Relaxed surfaces of VW2Si6 (I4/mmm)

Miller indices refer to the conventional cell with roughly a = 3.2 Å, c = 23.3 Å. A slab's termination, or an adsorbate's site, needn't be the most stable one. Unless it was free, the lattice is the bulk crystal's, which may come from another functional.

A (110) slab (30 Si, 5 V and 10 W atoms), relaxed in r2SCAN:
45
Lattice="4.4993 0 0 -2.2496 11.679 0 0 0 23.7386" pbc="T T F"
Si 0 5.14 7.285
Si 2.25 6.539 7.285
Si 2.25 1.223 7.426
Si 0 2.576 7.364
Si 2.25 9.103 7.364
Si 0 10.456 7.426
V 0 0 7.47
W 2.25 3.881 7.458
W 0 7.798 7.458
Si 0 1.24 9.622
Si 2.25 2.563 9.609
W 0 3.884 9.628
Si 2.25 5.18 9.579
Si 0 6.499 9.579
W 2.25 7.795 9.628
Si 0 9.116 9.609
Si 2.25 10.439 9.622
V 2.25 0 9.652
V 0 0 11.869
Si 2.25 1.247 11.869
Si 0 2.546 11.869
W 2.25 3.885 11.869
Si 0 5.187 11.869
Si 2.25 6.492 11.869
W 0 7.794 11.869
Si 2.25 9.133 11.869
Si 0 10.432 11.869
V 2.25 0 14.086
Si 0 1.24 14.117
Si 2.25 2.563 14.129
W 0 3.884 14.111
W 2.25 7.795 14.111
Si 0 9.116 14.129
Si 2.25 10.439 14.117
Si 2.25 5.18 14.16
Si 0 6.499 14.16
V 0 0 16.269
Si 2.25 1.223 16.313
W 2.25 3.881 16.281
W 0 7.798 16.281
Si 0 10.456 16.313
Si 0 2.576 16.375
Si 2.25 9.103 16.375
Si 0 5.14 16.454
Si 2.25 6.539 16.454

A (103) slab (24 Si, 4 V and 8 W atoms), relaxed in r2SCAN:
36
Lattice="3.1815 0 0 -1.5907 12.6164 0 0 0 25.5858" pbc="T T F"
Si 0 3.529 7.463
Si 1.591 7.75 7.521
Si 0 11.886 7.548
W 1.591 1.748 8.425
W 0 5.97 8.427
V 1.591 10.156 8.434
Si 1.591 4.201 9.302
Si 0 8.456 9.338
Si 1.591 12.572 9.312
Si 0 2.392 10.309
Si 1.591 6.652 10.329
Si 0 10.758 10.335
W 1.591 0.583 11.33
W 0 4.81 11.323
V 1.591 9.006 11.328
Si 1.591 3.007 12.298
Si 0 7.253 12.314
Si 1.591 11.361 12.3
Si 0 1.185 13.288
Si 1.591 5.448 13.286
Si 0 9.556 13.272
W 0 3.61 14.256
V 1.591 7.803 14.258
W 0 11.998 14.263
Si 1.591 1.8 15.277
Si 0 6.051 15.251
Si 1.591 10.157 15.257
Si 0 8.353 16.248
Si 1.591 4.237 16.274
Si 1.591 12.608 16.283
W 0 2.445 17.161
V 1.591 6.653 17.152
W 0 10.838 17.159
Si 0 4.923 18.038
Si 1.591 0.663 18.123
Si 1.591 9.059 18.065

A (001) slab (6 Si, 1 V and 2 W atoms), relaxed in r2SCAN with the first 3 atoms held:
9
Lattice="3.1815 0 0 0 3.1815 0 0 0 25.1117" pbc="T T F"
Si 1.591 1.591 11.148
W 0 0 12.489
Si 1.591 1.591 13.779
Si 0 0 7.485
V 1.591 1.591 8.602
Si 0 0 9.868
Si 0 0 15.095
W 1.591 1.591 16.363
Si 0 0 17.633

A (105) slab (24 Si, 4 V and 8 W atoms), relaxed in r2SCAN with the first 14 atoms held:
36
Lattice="3.1815 0 0 -1.5907 14.1301 0 0 0 25.5952" pbc="T T F"
Si 1.591 13.034 10.902
Si 0 5.05 11.238
W 0 11.072 11.49
Si 1.591 3.074 11.817
Si 1.591 9.068 12.05
W 0 1.071 12.377
Si 0 7.092 12.629
Si 0 13.239 12.966
V 1.591 5.176 13.249
Si 1.591 11.243 13.531
Si 0 3.26 13.868
W 0 9.281 14.12
Si 1.591 1.284 14.447
Si 1.591 7.278 14.68
Si 0 10.618 7.486
V 1.591 8.735 8.085
Si 0 0.638 8.337
Si 0 6.864 8.633
W 0 12.827 8.904
Si 1.591 4.775 9.271
Si 1.591 10.879 9.373
W 0 2.84 9.782
Si 0 8.894 10.026
Si 1.591 0.907 10.277
V 1.591 6.945 10.592
W 1.591 13.435 15.026
Si 0 5.292 15.31
Si 0 11.427 15.605
V 1.591 3.414 15.868
Si 1.591 9.448 16.226
Si 0 1.527 16.401
W 0 7.521 16.702
Si 0 13.583 17.105
Si 1.591 5.601 17.23
W 1.591 11.59 17.551
Si 0 9.689 18.174

A (107) slab (30 Si, 5 V and 10 W atoms), relaxed in r2SCAN:
45
Lattice="3.1815 0 0 -1.5907 16.1366 0 0 0 26.0208" pbc="T T F"
Si 0 3.711 7.416
W 1.591 1.755 7.711
Si 1.591 15.849 7.827
Si 0 13.66 8.197
V 1.591 11.73 8.502
Si 0 9.776 8.744
Si 1.591 7.629 9.015
W 0 5.639 9.202
Si 1.591 3.643 9.373
Si 0 1.583 9.653
W 0 15.632 9.902
Si 1.591 13.578 10.173
Si 0 11.538 10.454
V 1.591 9.534 10.686
Si 0 7.551 10.997
Si 1.591 5.525 11.225
W 0 3.451 11.484
Si 1.591 1.414 11.72
Si 1.591 15.484 11.967
W 0 13.451 12.263
Si 1.591 11.377 12.492
Si 0 9.339 12.719
V 1.591 7.355 13.01
Si 0 5.371 13.302
Si 1.591 3.334 13.529
W 0 1.259 13.757
Si 0 15.363 14.053
Si 1.591 13.296 14.301
W 0 11.259 14.537
Si 1.591 9.185 14.796
Si 0 7.16 15.024
V 1.591 5.176 15.335
Si 0 3.172 15.567
Si 1.591 1.132 15.848
W 1.591 15.214 16.118
Si 0 13.127 16.368
Si 1.591 11.067 16.648
W 0 9.071 16.819
Si 1.591 7.081 17.005
Si 0 4.934 17.277
V 1.591 2.98 17.519
Si 0 1.05 17.824
Si 0 14.998 18.193
W 1.591 12.955 18.31
Si 0 10.999 18.605

A (109) slab (36 Si, 6 V and 12 W atoms), relaxed in r2SCAN:
54
Lattice="3.1815 0 0 -1.5907 18.4761 0 0 0 24.8918" pbc="T T F"
Si 1.591 10.27 7.336
Si 1.591 14.296 7.407
Si 0 16.509 7.355
W 0 0.06 7.527
Si 1.591 2.021 7.532
Si 0 4.16 7.522
V 1.591 6.124 7.526
Si 0 8.07 7.456
W 0 12.32 7.483
V 1.591 3.681 9.426
Si 0 5.694 9.436
Si 1.591 7.745 9.409
W 0 9.816 9.386
Si 1.591 11.901 9.391
Si 0 13.958 9.395
W 1.591 16.01 9.376
Si 0 1.661 9.494
Si 0 18.106 9.459
Si 0 3.225 11.415
Si 1.591 5.274 11.439
Si 1.591 9.413 11.417
Si 0 11.49 11.425
W 1.591 13.545 11.432
Si 0 15.624 11.442
V 1.591 1.218 11.47
W 0 7.36 11.467
Si 1.591 17.677 11.476
Si 0 0.772 13.415
W 1.591 11.089 13.425
V 0 17.231 13.422
Si 1.591 2.826 13.45
W 0 4.904 13.46
Si 1.591 6.959 13.467
Si 0 9.037 13.475
Si 0 13.175 13.452
Si 1.591 15.225 13.477
Si 1.591 0.344 15.432
Si 1.591 16.789 15.398
W 0 2.439 15.516
Si 1.591 4.491 15.497
Si 0 6.548 15.501
W 1.591 8.633 15.506
Si 0 10.704 15.483
Si 1.591 12.756 15.456
V 0 14.769 15.465
W 1.591 6.129 17.409
Si 1.591 10.379 17.436
V 0 12.325 17.366
Si 1.591 14.29 17.369
Si 0 16.428 17.36
W 1.591 18.39 17.365
Si 1.591 1.941 17.536
Si 0 4.153 17.485
Si 0 8.179 17.556

A (112) slab (60 Si, 10 V and 20 W atoms), relaxed in r2SCAN:
90
Lattice="4.4993 0 0 0 23.7874 0 0 0 25.7852" pbc="T T F"
V 0 0.073 7.563
Si 2.25 1.218 7.616
Si 0 2.523 7.932
Si 2.25 13.072 7.888
Si 0 14.535 7.856
W 2.25 3.799 8.181
W 2.25 15.64 8.224
Si 0 5.085 8.262
Si 0 16.949 8.291
Si 2.25 6.441 8.518
Si 2.25 18.296 8.534
W 0 19.491 8.939
W 0 7.64 8.952
Si 2.25 20.769 9.032
Si 2.25 8.956 9.094
Si 0 22.098 9.226
Si 0 10.199 9.414
V 2.25 23.394 9.537
V 2.25 11.456 9.666
Si 0 12.623 9.701
Si 0 0.812 9.836
Si 2.25 2.107 10.03
Si 2.25 13.958 10.13
W 0 3.402 10.341
W 0 15.265 10.337
Si 2.25 4.68 10.518
Si 2.25 16.545 10.54
Si 0 5.968 10.781
Si 0 17.833 10.783
W 2.25 7.234 11.07
W 2.25 19.096 11.05
Si 0 8.534 11.313
Si 0 20.426 11.258
Si 2.25 21.717 11.482
Si 2.25 9.825 11.565
V 0 22.932 11.725
V 0 11.032 11.84
Si 2.25 0.369 11.999
Si 2.25 12.246 12.061
Si 0 1.65 12.263
Si 0 13.515 12.281
W 2.25 2.963 12.518
W 2.25 14.849 12.545
Si 0 4.242 12.779
Si 0 16.129 12.771
Si 2.25 5.525 13.006
Si 2.25 17.424 13.014
W 0 18.704 13.24
W 0 6.804 13.267
Si 2.25 8.116 13.522
Si 2.25 20.038 13.505
Si 0 21.307 13.724
Si 0 9.397 13.786
V 2.25 22.522 13.945
V 2.25 10.622 14.06
Si 0 23.729 14.22
Si 0 11.836 14.303
Si 2.25 1.232 14.472
Si 2.25 13.127 14.528
W 0 2.532 14.715
W 0 14.457 14.735
Si 2.25 3.798 15.004
Si 2.25 15.721 15.002
Si 0 17.009 15.246
Si 0 5.086 15.268
W 2.25 6.364 15.444
W 2.25 18.289 15.448
Si 0 19.596 15.655
Si 0 7.659 15.755
Si 2.25 8.954 15.949
Si 2.25 20.931 16.084
V 0 22.098 16.119
V 0 10.159 16.248
Si 2.25 23.355 16.371
Si 2.25 11.456 16.559
Si 0 0.81 16.692
W 2.25 2.126 16.833
Si 0 12.784 16.753
W 2.25 14.062 16.846
Si 0 3.325 17.268
Si 0 15.257 17.251
Si 2.25 4.681 17.524
Si 2.25 16.604 17.495
W 0 5.967 17.605
W 0 17.913 17.562
Si 2.25 7.243 17.853
Si 2.25 19.018 17.929
Si 0 20.481 17.897
Si 0 8.548 18.169
V 2.25 9.693 18.222
